Relaxed surfaces of Sr4Au7 (P2/m)

Miller indices refer to the conventional cell with roughly a = 8.2 Å, b = 4.7 Å, c = 22.1 Å, beta = 97.1°. A slab's termination, or an adsorbate's site, needn't be the most stable one. Unless it was free, the lattice is the bulk crystal's, which may come from another functional.

A (001) slab (21 Au and 12 Sr atoms), relaxed in r2SCAN+rVV10 with the first 18 atoms held:
33
Lattice="4.7458 0 0 0 8.1879 0 0 0 35.669" pbc="T T F"
Sr 2.373 4.371 13.048
Sr 0 7.895 13.082
Au 2.373 1.338 14.577
Au 0 2.747 14.564
Au 0 5.426 15.23
Au 2.373 6.844 15.239
Sr 0 0.318 16.776
Sr 2.373 3.775 16.772
Au 0 5.434 18.307
Au 2.373 6.85 18.293
Au 2.373 1.338 18.974
Au 0 2.754 18.961
Sr 2.373 4.413 20.495
Sr 0 7.87 20.491
Au 2.373 1.344 22.028
Au 0 2.762 22.037
Au 0 5.441 22.703
Au 2.373 6.85 22.69
Au 0 5.492 7.925
Sr 2.373 4.019 9.304
Sr 0 0.096 9.375
Au 0 5.451 10.941
Au 2.373 6.853 11.002
Au 2.373 1.376 11.285
Au 0 2.731 11.367
Sr 0 0.285 24.191
Sr 2.373 3.816 24.192
Au 0 5.441 25.892
Au 2.373 6.849 25.891
Au 2.373 1.364 26.377
Au 0 2.738 26.378
Sr 2.373 4.263 27.861
Sr 0 8.026 27.859

A (10-3) slab (42 Au and 24 Sr atoms), relaxed in r2SCAN+rVV10:
66
Lattice="4.7458 0 0 0 30.8241 0 0 0 25.69" pbc="T T F"
Au 0 7.205 7.431
Sr 0 3.791 7.746
Au 2.373 1.762 7.952
Au 2.373 5.995 8.077
Sr 2.373 9.144 8.116
Sr 2.373 29.219 8.113
Au 0 27.137 8.308
Sr 0 23.721 8.42
Au 0 0.666 8.689
Au 2.373 21.635 8.65
Sr 2.373 18.223 8.753
Au 2.373 25.965 8.931
Au 0 16.139 8.992
Sr 0 12.771 9.175
Au 0 20.462 9.266
Au 2.373 14.963 9.639
Au 2.373 4.12 10.056
Au 0 9.64 10.184
Au 0 29.315 10.323
Sr 0 6.426 10.437
Au 2.373 23.834 10.645
Sr 2.373 0.888 11.033
Au 0 18.339 10.99
Au 0 3.207 11.083
Au 2.373 12.873 11.395
Sr 0 26.16 11.365
Au 2.373 28.487 11.416
Sr 2.373 20.657 11.702
Au 0 22.963 11.734
Sr 0 15.146 12.054
Au 2.373 17.448 12.057
Sr 2.373 9.645 12.339
Au 0 11.833 12.307
Au 0 1.678 13.383
Sr 2.373 3.867 13.351
Au 2.373 26.888 13.633
Sr 0 29.19 13.636
Au 0 21.373 13.956
Sr 2.373 23.679 13.988
Au 2.373 0.638 14.295
Au 2.373 15.849 14.274
Sr 0 18.176 14.325
Au 0 10.305 14.607
Sr 2.373 12.624 14.657
Au 0 25.997 14.7
Au 2.373 20.502 15.045
Sr 0 7.086 15.253
Au 0 15.021 15.367
Au 0 3.872 15.506
Au 2.373 9.392 15.634
Au 2.373 29.373 16.051
Au 0 23.874 16.424
Sr 0 0.74 16.515
Au 0 28.197 16.698
Au 2.373 18.371 16.759
Sr 2.373 26.113 16.937
Au 0 12.846 17.001
Au 2.373 22.701 17.04
Sr 0 20.615 17.27
Au 0 17.199 17.382
Sr 2.373 4.368 17.574
Au 2.373 7.517 17.613
Sr 2.373 15.117 17.577
Au 2.373 11.75 17.738
Sr 0 9.72 17.944
Au 0 6.307 18.259

A (113) slab (84 Au and 48 Sr atoms), relaxed in r2SCAN+rVV10 with the first 65 atoms held:
132
Lattice="9.4639 0 0 4.683 25.8265 0 0 0 30.9243" pbc="T T F"
Au 9.41 25.312 12.134
Sr 6.809 23.389 12.384
Au 9.454 0.04 12.479
Au 7.113 7.977 12.624
Au 4.709 20.808 12.563
Sr 12.035 23.208 12.608
Sr 4.485 6.027 12.839
Au 9.453 21.163 12.795
Au 2.412 3.346 12.975
Au 2.383 8.548 12.985
Sr 9.767 5.86 13.111
Au 7.142 3.911 13.329
Sr 6.992 14.387 13.33
Au 4.763 11.936 13.504
Sr 12.002 14.418 13.54
Au 11.775 19.911 13.598
Au 9.511 12.47 13.85
Sr 9.284 17.963 13.907
Au 7.059 20.445 13.944
Au 9.461 2.643 14.119
Sr 4.831 17.993 14.117
Sr 6.836 0.694 14.337
Au 4.728 3.208 14.473
Au 9.439 23.832 14.463
Sr 2.655 0.527 14.609
Au 2.37 11.217 14.653
Sr 9.252 9.173 14.84
Au 4.71 24.403 14.824
Au 7.114 11.573 14.885
Au 7.149 6.514 14.969
Sr 5.014 8.992 15.064
Au 2.412 7.069 15.314
Au 9.453 15.098 15.462
Au 7.031 23.127 15.61
Sr 4.429 21.204 15.86
Au 11.793 18.623 16.039
Au 11.757 23.682 15.955
Au 4.733 5.793 16.101
Sr 9.655 21.023 16.084
Sr 2.105 3.842 16.315
Au 7.073 18.979 16.271
Au 9.496 1.161 16.451
Au 9.467 6.364 16.461
Sr 7.388 3.675 16.588
Au 4.763 1.727 16.805
Sr 4.612 12.203 16.807
Au 2.383 9.751 16.98
Sr 9.622 12.233 17.017
Au 9.395 17.726 17.074
Au 7.131 10.285 17.327
Sr 6.904 15.778 17.384
Au 4.68 18.26 17.421
Au 7.081 0.458 17.595
Sr 11.915 15.809 17.594
Sr 9.139 24.336 17.813
Au 2.348 1.024 17.95
Au 7.059 21.648 17.939
Au 9.454 9.032 18.129
Sr 4.958 24.169 18.085
Sr 6.872 6.988 18.316
Au 11.794 22.219 18.3
Au 4.769 4.329 18.446
Au 4.734 9.388 18.361
Sr 2.634 6.807 18.541
Au 9.496 4.884 18.791
Au 7.156 15.574 7.765
Au 11.857 15.622 7.791
Sr 4.658 13.28 7.992
Sr 9.608 13.232 8.07
Au 2.407 11.064 8.179
Au 7.13 11.365 8.468
Au 4.807 19.446 8.999
Au 9.489 10.188 9.191
Sr 6.98 8.041 9.393
Au 4.753 10.408 9.394
Sr 2.556 7.969 9.576
Au 4.764 5.75 9.672
Sr 9.481 16.467 9.902
Au 9.5 6.111 10.009
Sr 4.776 16.53 9.977
Au 7.135 14.101 10.061
Au 4.742 22.141 10.17
Au 11.864 14.381 10.256
Sr 11.648 20.151 10.458
Au 2.374 4.841 10.65
Au 9.48 22.774 10.577
Sr 7.275 20.172 10.665
Sr 9.305 2.786 10.866
Au 7.109 5.163 10.918
Au 7.116 0.422 11.146
Sr 4.946 2.655 11.106
Au 4.761 13.435 11.23
Sr 2.223 11.32 11.383
Au 9.481 13.681 11.391
Au 2.414 0.824 11.492
Au 9.524 8.674 11.479
Sr 7.327 11.162 11.595
Au 4.778 9.138 11.793
Au 11.839 17.339 12.012
Au 7.047 12.831 18.884
Au 4.665 21.06 19.138
Sr 11.569 19.038 19.326
Au 2.346 3.547 19.436
Au 9.423 16.524 19.529
Sr 7.228 18.893 19.532
Au 9.381 21.527 19.453
Au 4.672 16.789 19.706
Sr 9.277 1.715 19.816
Au 7.107 3.951 19.78
Au 11.796 25.03 20.007
Sr 4.919 1.582 20.058
Sr 2.198 9.999 20.241
Au 7.069 25.352 20.274
Au 9.439 7.441 20.359
Sr 7.254 10.02 20.448
Au 4.74 7.955 20.711
Au 7.045 15.904 20.712
Sr 4.692 13.753 20.847
Au 11.763 16.111 20.878
Au 9.406 24.08 20.919
Sr 9.384 13.72 20.982
Au 4.677 24.446 21.254
Sr 6.881 22.222 21.355
Au 4.683 19.761 21.52
Sr 11.93 22.147 21.531
Au 9.417 20.001 21.737
Au 11.771 18.812 22.457
Au 7.031 19.115 22.732
Sr 9.297 16.953 22.859
Sr 4.776 16.89 22.957
Au 7.014 14.511 23.092
Au 11.848 14.487 23.063

A (001) slab (42 Au and 24 Sr atoms), relaxed in r2SCAN+rVV10:
66
Lattice="4.7458 0 0 0 16.3759 0 0 0 37.2672" pbc="T T F"
Au 0 13.655 7.946
Sr 2.373 12.198 9.335
Sr 0 0.085 9.383
Sr 2.373 3.942 9.386
Sr 0 8.35 9.389
Au 0 5.461 10.875
Au 2.373 6.833 10.879
Au 0 13.635 10.968
Au 2.373 15.033 11.014
Au 2.373 1.364 11.349
Au 0 2.75 11.322
Au 2.373 9.545 11.291
Au 0 10.919 11.414
Sr 2.373 4.375 13.059
Sr 0 7.914 13.059
Sr 2.373 12.55 13.082
Sr 0 16.101 13.086
Au 2.373 1.347 14.548
Au 0 2.755 14.535
Au 2.373 9.528 14.56
Au 0 10.936 14.555
Au 0 5.431 15.236
Au 2.373 6.849 15.235
Au 2.373 15.042 15.234
Au 0 13.614 15.256
Sr 0 0.328 16.775
Sr 2.373 3.769 16.773
Sr 0 8.507 16.775
Sr 2.373 11.956 16.779
Au 0 5.432 18.296
Au 2.373 6.85 18.291
Au 0 13.622 18.3
Au 2.373 15.039 18.286
Au 2.373 1.336 18.981
Au 0 2.754 18.967
Au 2.373 9.526 18.977
Au 0 10.944 18.971
Sr 2.373 4.42 20.488
Sr 0 7.868 20.492
Sr 2.373 12.607 20.494
Sr 0 16.048 20.492
Au 2.373 1.334 22.033
Au 0 2.762 22.011
Au 2.373 9.527 22.032
Au 0 10.945 22.031
Au 0 5.44 22.712
Au 2.373 6.848 22.707
Au 0 13.621 22.733
Au 2.373 15.029 22.72
Sr 0 0.275 24.181
Sr 2.373 3.826 24.185
Sr 0 8.462 24.208
Sr 2.373 12.001 24.208
Au 0 5.457 25.853
Au 0 13.625 25.945
Au 2.373 15.011 25.918
Au 2.373 6.831 25.976
Au 2.373 1.343 26.253
Au 0 2.741 26.299
Au 2.373 9.543 26.388
Au 0 10.915 26.393
Sr 2.373 4.178 27.932
Sr 0 8.026 27.878
Sr 2.373 12.434 27.881
Sr 0 16.291 27.884
Au 0 2.721 29.322

A (113) slab (84 Au and 48 Sr atoms), relaxed in r2SCAN+rVV10 with the first 49 atoms held:
132
Lattice="9.4639 0 0 4.683 25.8265 0 0 0 29.4765" pbc="T T F"
Au 11.775 19.911 12.15
Sr 9.284 17.963 12.46
Au 7.059 20.445 12.496
Au 9.461 2.643 12.671
Sr 4.831 17.993 12.67
Sr 6.836 0.694 12.889
Au 4.728 3.208 13.025
Au 9.439 23.832 13.015
Sr 2.655 0.527 13.161
Au 2.37 11.217 13.205
Sr 9.252 9.173 13.392
Au 7.114 11.573 13.437
Au 4.71 24.403 13.376
Au 7.149 6.514 13.521
Sr 5.014 8.992 13.616
Au 2.412 7.069 13.866
Au 9.453 15.098 14.014
Au 7.031 23.127 14.162
Sr 4.429 21.204 14.412
Au 11.757 23.682 14.507
Au 11.793 18.623 14.592
Sr 9.655 21.023 14.637
Au 4.733 5.793 14.653
Au 7.073 18.979 14.824
Sr 2.105 3.842 14.868
Au 9.496 1.161 15.003
Au 9.467 6.364 15.014
Sr 7.388 3.675 15.14
Au 4.763 1.727 15.358
Sr 4.612 12.203 15.359
Au 2.383 9.751 15.532
Sr 9.622 12.233 15.569
Au 9.395 17.726 15.626
Au 7.131 10.285 15.879
Sr 6.904 15.778 15.936
Au 4.68 18.26 15.973
Au 7.081 0.458 16.148
Sr 11.915 15.809 16.146
Sr 9.139 24.336 16.365
Au 2.348 1.024 16.502
Au 7.059 21.648 16.492
Sr 4.958 24.169 16.638
Au 9.454 9.032 16.682
Sr 6.872 6.988 16.869
Au 4.734 9.388 16.914
Au 11.794 22.219 16.852
Au 4.769 4.329 16.998
Sr 2.634 6.807 17.093
Au 9.496 4.884 17.343
Sr 7.017 8.03 7.984
Sr 2.539 7.941 8.119
Au 4.819 10.613 8.097
Au 9.403 10.643 8.075
Au 4.783 5.784 8.223
Au 9.505 6.076 8.51
Sr 9.636 16.18 8.582
Au 11.875 14.083 8.654
Au 7.13 14.354 8.712
Sr 4.649 16.206 8.705
Au 4.715 22.192 8.762
Sr 11.654 20.142 9.027
Au 9.441 22.654 9.096
Au 2.394 4.839 9.186
Sr 7.224 20.105 9.273
Sr 9.336 2.745 9.413
Au 7.125 5.11 9.444
Sr 4.947 2.619 9.635
Au 4.824 13.128 9.573
Au 9.447 13.191 9.628
Au 7.142 0.413 9.695
Au 9.519 8.643 10
Au 2.429 0.787 10.054
Sr 2.329 11.143 10.079
Au 4.765 8.883 10.247
Sr 7.192 11.044 10.26
Au 11.845 17.374 10.585
Au 9.432 25.206 10.556
Sr 6.812 23.396 10.93
Au 4.687 25.799 11.038
Au 4.704 20.807 11.136
Sr 12.025 23.233 11.147
Au 7.15 7.936 11.2
Sr 4.536 5.944 11.411
Au 9.453 21.118 11.363
Au 2.411 3.346 11.502
Au 2.368 8.366 11.476
Sr 9.733 5.822 11.659
Sr 7.094 14.378 11.813
Sr 11.856 14.441 11.85
Au 7.138 3.851 11.859
Au 4.739 12.162 12.17
Au 9.501 12.386 12.319
Au 7.069 12.864 17.454
Au 4.661 21.036 17.669
Sr 11.574 19.034 17.884
Au 9.379 21.505 17.992
Au 2.361 3.686 18.116
Au 9.418 16.526 18.09
Sr 7.212 18.877 18.096
Au 4.676 16.758 18.245
Sr 9.212 1.65 18.369
Au 7.094 4.153 18.436
Au 11.788 24.879 18.474
Sr 4.995 1.482 18.614
Sr 2.196 10.057 18.812
Au 9.479 7.622 19.007
Au 7.047 25.481 18.959
Sr 7.257 10.029 19.051
Au 7.036 15.806 19.213
Au 4.745 8.052 19.366
Au 11.766 16.09 19.411
Sr 4.663 13.653 19.499
Au 9.365 24.075 19.464
Sr 9.424 13.737 19.561
Au 4.652 24.454 19.825
Sr 6.86 22.255 19.878
Au 7.084 6.722 19.981
Au 4.678 19.793 20.082
Sr 11.91 22.136 20.116
Sr 4.555 4.871 20.287
Au 2.356 7.054 20.307
Au 9.405 20.01 20.29
Au 2.313 2.203 20.419
Sr 9.649 4.781 20.514
Au 4.637 10.736 20.523
Au 7.131 2.651 20.741
Au 11.766 18.829 21.011
Au 7.023 19.133 21.295
Sr 9.289 16.962 21.406
Sr 4.777 16.911 21.48
Au 7.046 14.568 21.678
Au 11.748 14.615 21.704

A (31-1) slab (105 Au and 60 Sr atoms), relaxed in r2SCAN+rVV10 with the first 33 atoms held:
165
Lattice="16.4239 0 0 -5.5295 21.8674 0 0 0 25.4326" pbc="T T F"
Sr 12.152 1.848 12.449
Sr 6.634 16.307 12.438
Sr -1.59 19.997 12.432
Sr 3.96 5.576 12.5
Sr -1.507 12.522 12.545
Sr 12.225 9.188 12.608
Au 1.373 0.317 12.739
Au 15.034 0.33 12.695
Au 15.037 3.384 12.713
Au 6.827 4.06 12.719
Au 6.819 7.207 12.719
Au 9.569 7.204 12.742
Au -1.386 7.631 12.733
Au 1.333 10.923 12.716
Au 1.3 14.007 12.672
Au 4.053 14.215 12.699
Au 9.521 14.643 12.691
Au 12.271 14.64 12.713
Au -4.16 17.787 12.714
Au 9.505 17.801 12.676
Au 1.29 18.454 12.673
Au 4.053 18.462 12.719
Au 1.294 21.53 12.693
Au 4.056 21.516 12.738
Au 1.377 3.393 12.759
Au 9.586 4.046 12.757
Au 1.367 7.84 12.761
Sr 6.866 12.659 12.824
Sr 4.173 9.324 12.888
Sr -1.293 16.27 12.932
Sr 4.257 1.85 13.001
Sr 12.456 5.54 12.995
Sr 6.939 19.999 12.984
Sr 3.855 1.882 7.912
Sr 12.031 5.654 7.937
Au -1.484 7.258 7.949
Au 12.401 14.029 7.899
Au 1.323 14.738 7.934
Sr -1.623 16.307 7.902
Au 4.121 17.637 7.93
Au 1.317 17.718 7.949
Au -4.098 18.568 7.948
Sr 6.542 20.011 7.906
Au 9.639 0.444 7.976
Au 6.838 0.486 7.992
Au 9.601 3.334 7.997
Au 6.782 3.428 7.975
Au 1.396 4.171 7.991
Au 15.028 4.297 8.006
Au 1.347 7.104 8.037
Au 9.625 13.852 7.96
Au 4.122 14.669 7.97
Au 9.508 18.565 7.951
Au -4.113 21.456 7.975
Au 9.496 21.484 7.962
Au 9.502 8.04 8.115
Au 6.924 9.232 8.085
Sr 3.752 9.381 8.056
Sr 6.781 12.361 8.051
Au 9.598 10.908 8.281
Sr -1.152 12.683 8.284
Sr 6.986 16.248 8.328
Sr 12.513 1.894 8.42
Sr 12.395 9.384 8.45
Sr -1.211 20.022 8.414
Sr 4.23 5.574 8.457
Sr -0.156 1.875 9.887
Sr 10.79 16.313 9.891
Sr 2.549 20.014 9.88
Sr 8.069 5.656 9.965
Sr -0.066 9.161 10.199
Sr 2.645 12.61 10.203
Au 5.58 7.84 10.262
Au 5.454 14.102 10.328
Au 8.213 14.208 10.334
Au -2.773 14.639 10.343
Au -2.817 17.868 10.337
Au 5.382 18.417 10.317
Au 5.386 21.593 10.35
Au 2.701 0.302 10.35
Au 5.468 0.313 10.402
Au 2.701 3.431 10.371
Au 5.465 3.426 10.43
Au 13.672 4.039 10.412
Au 10.908 4.058 10.367
Au 13.672 7.217 10.409
Au 10.922 7.253 10.383
Au 2.773 7.64 10.398
Au 5.429 10.834 10.415
Au -0.014 14.685 10.372
Au -0.052 17.816 10.371
Au 8.147 18.41 10.373
Au 8.149 21.562 10.395
Sr 11.06 12.688 10.461
Sr 2.838 16.3 10.524
Sr 8.358 1.881 10.6
Sr 0.145 5.539 10.626
Sr 11.034 20.013 10.58
Sr 8.409 9.401 10.779
Sr 10.682 12.446 14.653
Sr 2.521 16.308 14.807
Sr 10.732 19.965 14.833
Sr 8.056 1.834 14.853
Sr -0.172 5.546 14.909
Au 10.942 0.285 15.037
Sr 8.031 9.158 14.971
Au -2.763 11.013 15.018
Au -0.106 14.207 15.034
Au 5.418 14.63 15.024
Au 5.419 17.807 15.021
Au -2.799 18.421 15.003
Au -2.802 21.534 15.031
Au 13.705 0.254 15.083
Au 10.944 3.437 15.06
Au 13.709 3.43 15.116
Au 2.718 4.03 15.062
Au 5.483 3.979 15.096
Au 2.681 7.162 15.061
Au 5.439 7.208 15.089
Au 10.877 7.638 15.099
Au 13.636 7.745 15.105
Au 8.169 14.594 15.05
Au 8.182 17.789 15.066
Au -0.035 18.416 15.062
Au -0.035 21.545 15.082
Sr 0.021 9.237 15.23
Sr 2.732 12.685 15.234
Au -2.914 14.007 15.171
Sr 8.3 5.533 15.542
Sr 11.022 16.191 15.468
Sr 2.823 19.972 15.545
Sr 0.118 1.833 15.553
Sr 3.878 1.825 17.018
Sr 6.696 12.463 16.983
Sr -1.563 16.273 16.976
Sr 6.577 19.953 17.013
Sr 12.104 5.599 17.105
Sr 3.818 9.164 17.148
Au 9.492 10.939 17.151
Au 12.166 12.615 17.348
Au 9.588 13.807 17.317
Sr 12.31 9.486 17.382
Sr -1.085 12.465 17.376
Au 1.32 14.743 17.395
Au 4.063 17.55 17.426
Au 1.27 17.676 17.441
Au 9.49 18.513 17.436
Au -4.171 21.361 17.441
Au 6.779 0.391 17.457
Au 9.594 0.362 17.47
Sr 12.549 1.836 17.527
Au 6.764 3.278 17.484
Au 9.582 3.281 17.482
Au 1.349 4.129 17.484
Au 14.97 4.209 17.502
Sr 4.29 5.54 17.531
Au 1.343 7.109 17.499
Au -1.456 7.178 17.463
Au 6.689 7.818 17.533
Au 9.466 7.994 17.472
Au 4.15 14.589 17.484
Sr 7.059 16.193 17.495
Au -4.116 18.419 17.458
Sr -1.189 19.964 17.521
Au 9.451 21.402 17.457

A (102) slab (42 Au and 24 Sr atoms), relaxed in r2SCAN+rVV10:
66
Lattice="4.7458 0 0 0 29.1101 0 0 0 28.1171" pbc="T T F"
Au 2.373 8.237 7.639
Sr 0 6.326 8.05
Sr 2.373 11.591 8.281
Au 0 9.399 8.388
Au 0 13.609 8.552
Sr 0 16.982 8.89
Au 2.373 14.736 9.227
Au 2.373 19.037 9.231
Sr 2.373 22.42 9.552
Au 0 24.491 9.89
Au 0 20.144 9.956
Sr 0 27.882 10.207
Au 2.373 0.835 10.55
Au 0 11.122 10.508
Au 2.373 25.618 10.59
Sr 2.373 8.613 10.739
Sr 2.373 4.165 10.943
Au 2.373 16.7 11.111
Au 0 6.367 11.175
Au 0 1.878 11.416
Sr 0 14.282 11.628
Au 2.373 11.819 11.67
Au 0 22.19 11.762
Au 0 17.496 12.231
Sr 2.373 19.813 12.345
Au 2.373 27.612 12.454
Au 2.373 22.983 12.9
Sr 0 25.286 13.011
Au 0 4.074 13.077
Au 0 28.481 13.548
Sr 2.373 1.634 13.7
Sr 0 11.257 13.81
Au 2.373 13.499 13.833
Au 2.373 4.801 14.284
Sr 0 7.043 14.307
Sr 2.373 16.667 14.417
Au 0 18.93 14.57
Au 0 14.226 15.04
Sr 0 22.125 15.106
Au 2.373 24.428 15.217
Au 2.373 19.798 15.663
Sr 2.373 27.598 15.772
Au 0 0.805 15.886
Au 2.373 6.482 16.447
Au 0 25.22 16.355
Sr 0 4.018 16.49
Au 0 16.423 16.702
Au 0 11.933 16.943
Au 2.373 1.601 17.006
Sr 2.373 14.135 17.174
Sr 2.373 9.688 17.378
Au 2.373 21.793 17.528
Au 0 7.179 17.609
Au 2.373 17.466 17.567
Sr 0 19.528 17.91
Au 0 22.92 18.227
Au 0 27.267 18.161
Sr 2.373 24.99 18.565
Au 2.373 3.565 18.89
Au 2.373 28.374 18.887
Sr 0 1.318 19.227
Au 0 4.692 19.565
Au 0 8.901 19.729
Sr 2.373 6.709 19.836
Sr 0 11.975 20.067
Au 2.373 10.064 20.478

A (103) slab (63 Au and 36 Sr atoms), relaxed in r2SCAN+rVV10:
99
Lattice="4.7458 0 0 0 35.0586 0 0 0 31.0919" pbc="T T F"
Au 0 2.573 8.064
Au 2.373 32.134 8.354
Sr 0 5.898 8.459
Sr 2.373 0.514 8.742
Au 2.373 3.776 8.716
Au 0 26.595 8.66
Au 2.373 20.998 9.041
Sr 0 30.06 9.028
Au 0 33.314 9.053
Sr 2.373 24.515 9.269
Au 2.373 27.781 9.352
Sr 0 18.908 9.504
Au 0 15.347 9.603
Au 0 22.213 9.664
Sr 2.373 13.334 10.033
Au 2.373 16.575 10.12
Au 2.373 5.759 10.632
Au 0 11.255 10.731
Sr 2.373 9.044 10.787
Au 0 0.05 11.126
Sr 0 3.354 11.09
Au 2.373 29.602 11.406
Sr 2.373 32.854 11.38
Au 0 6.742 11.6
Au 0 24.124 11.635
Sr 0 27.371 11.683
Au 2.373 18.716 11.794
Au 2.373 1.146 11.986
Sr 2.373 21.931 12.02
Au 0 30.668 12.299
Sr 0 16.565 12.491
Au 2.373 25.2 12.521
Au 0 19.735 12.72
Au 0 9.18 12.927
Au 2.373 3.58 13.298
Sr 0 12.382 13.635
Au 0 33.109 13.596
Sr 2.373 6.923 13.903
Au 2.373 10.161 13.934
Au 2.373 27.569 13.933
Au 0 4.732 14.095
Sr 0 1.409 14.28
Au 0 21.968 14.298
Au 2.373 34.231 14.443
Sr 2.373 30.913 14.583
Sr 0 25.337 14.825
Au 0 28.668 14.8
Sr 2.373 19.65 14.978
Au 2.373 22.991 15.204
Au 0 17.529 15.546
Au 2.373 12.068 15.888
Sr 2.373 15.408 16.114
Au 0 6.391 16.292
Sr 0 9.722 16.267
Sr 2.373 4.146 16.509
Au 2.373 0.828 16.649
Au 0 13.091 16.794
Sr 0 33.65 16.812
Au 0 30.326 16.997
Au 2.373 7.49 17.159
Au 2.373 24.897 17.158
Sr 2.373 28.135 17.189
Au 0 1.949 17.496
Sr 0 22.677 17.457
Au 2.373 31.479 17.794
Au 0 25.879 18.165
Au 0 15.324 18.372
Au 2.373 9.859 18.571
Sr 0 18.494 18.601
Au 0 4.391 18.793
Sr 2.373 13.127 19.072
Au 2.373 33.912 19.106
Au 2.373 16.343 19.298
Sr 0 7.688 19.409
Au 0 10.935 19.457
Au 0 28.317 19.492
Sr 2.373 2.205 19.712
Au 2.373 5.457 19.686
Sr 0 31.704 20.002
Au 0 35.008 19.966
Sr 2.373 26.014 20.305
Au 0 23.804 20.361
Au 2.373 29.299 20.46
Au 2.373 18.484 20.972
Sr 2.373 21.725 21.059
Au 0 12.845 21.428
Au 0 19.711 21.489
Sr 0 16.15 21.588
Au 2.373 7.278 21.74
Sr 2.373 10.544 21.823
Au 0 1.744 22.039
Sr 0 4.998 22.064
Au 2.373 14.061 22.051
Au 0 8.463 22.432
Au 2.373 31.283 22.376
Sr 2.373 34.545 22.35
Sr 0 29.161 22.633
Au 2.373 2.925 22.738
Au 0 32.485 23.028

A (103) slab (84 Au and 48 Sr atoms), relaxed in r2SCAN+rVV10:
132
Lattice="4.7458 0 0 0 35.0586 0 0 0 36.199" pbc="T T F"
Au 0 2.589 8.021
Au 2.373 32.145 8.303
Sr 0 5.907 8.45
Sr 2.373 0.53 8.701
Au 2.373 3.796 8.671
Au 0 26.556 8.672
Sr 0 30.064 8.958
Au 0 33.327 9.007
Sr 2.373 24.453 9.201
Au 2.373 20.91 9.27
Au 2.373 27.765 9.324
Sr 0 18.842 9.411
Au 0 15.348 9.647
Au 0 22.157 9.759
Sr 2.373 13.342 10.12
Au 2.373 16.584 10.15
Au 2.373 5.737 10.638
Sr 2.373 9.033 10.768
Au 0 11.258 10.766
Sr 0 3.349 11.049
Au 0 0.072 11.078
Au 2.373 29.648 11.326
Sr 2.373 32.883 11.329
Au 0 24.241 11.515
Au 0 6.738 11.589
Au 2.373 18.862 11.649
Sr 0 27.449 11.663
Au 2.373 1.156 11.959
Sr 2.373 22.075 12.19
Au 0 30.712 12.237
Au 2.373 25.292 12.415
Sr 0 16.662 12.494
Au 0 19.826 12.642
Au 0 9.178 12.898
Au 2.373 3.609 13.239
Au 0 33.143 13.549
Sr 0 12.381 13.68
Sr 2.373 6.934 13.9
Au 2.373 10.168 13.902
Au 2.373 27.585 13.908
Au 0 4.75 14.065
Sr 0 1.433 14.253
Au 2.373 34.264 14.408
Au 0 21.812 14.524
Sr 2.373 30.945 14.53
Sr 0 25.248 14.756
Au 0 28.693 14.753
Sr 2.373 19.494 14.918
Au 2.373 22.841 15.405
Au 0 17.371 15.618
Au 2.373 11.983 15.953
Sr 2.373 15.263 15.953
Sr 0 9.646 16.187
Au 0 6.375 16.292
Sr 2.373 4.127 16.452
Au 2.373 0.855 16.622
Sr 0 33.663 16.758
Au 0 13.018 16.881
Au 0 30.38 16.94
Au 2.373 24.947 17.136
Sr 2.373 28.163 17.075
Au 2.373 7.481 17.184
Au 0 1.946 17.517
Sr 0 22.79 17.641
Au 2.373 31.505 17.786
Au 0 15.485 18.112
Au 0 25.974 18.087
Au 2.373 9.953 18.413
Sr 0 18.669 18.558
Au 0 4.454 18.682
Au 2.373 33.978 19.015
Sr 2.373 13.295 19.124
Au 2.373 16.512 19.063
Au 0 11.079 19.259
Au 0 28.44 19.318
Sr 0 7.796 19.441
Au 2.373 5.545 19.577
Sr 2.373 2.273 19.747
Au 0 0.026 19.907
Sr 0 31.813 20.012
Sr 2.373 26.195 20.246
Au 2.373 29.475 20.246
Au 0 24.088 20.581
Au 2.373 18.618 20.794
Sr 2.373 21.964 21.281
Au 0 12.766 21.446
Sr 0 16.211 21.443
Sr 2.373 10.513 21.669
Au 0 19.647 21.675
Au 2.373 7.195 21.791
Sr 0 4.967 21.946
Au 0 1.65 22.134
Au 2.373 13.874 22.291
Au 2.373 31.291 22.297
Sr 2.373 34.525 22.3
Sr 0 29.078 22.519
Au 0 8.316 22.65
Au 2.373 2.791 22.96
Au 0 32.281 23.301
Au 0 21.632 23.557
Sr 0 24.797 23.705
Au 2.373 16.167 23.784
Au 0 10.747 23.962
Sr 2.373 19.384 24.009
Au 2.373 5.244 24.24
Sr 0 14.01 24.536
Au 2.373 22.597 24.55
Au 0 34.72 24.61
Au 0 17.218 24.684
Sr 2.373 8.576 24.87
Au 2.373 11.811 24.874
Sr 0 3.051 25.15
Au 0 6.328 25.121
Au 0 30.201 25.433
Sr 2.373 32.426 25.431
Au 2.373 0.663 25.561
Au 2.373 24.875 26.049
Sr 2.373 28.117 26.079
Au 0 19.302 26.44
Au 0 26.11 26.552
Sr 0 22.616 26.788
Au 2.373 13.694 26.875
Au 2.373 20.549 26.929
Sr 2.373 17.005 26.998
Au 0 8.132 27.192
Sr 0 11.395 27.241
Au 2.373 2.604 27.528
Sr 2.373 5.87 27.498
Au 0 14.903 27.527
Sr 0 0.493 27.749
Au 2.373 9.314 27.896
Au 0 3.811 28.178
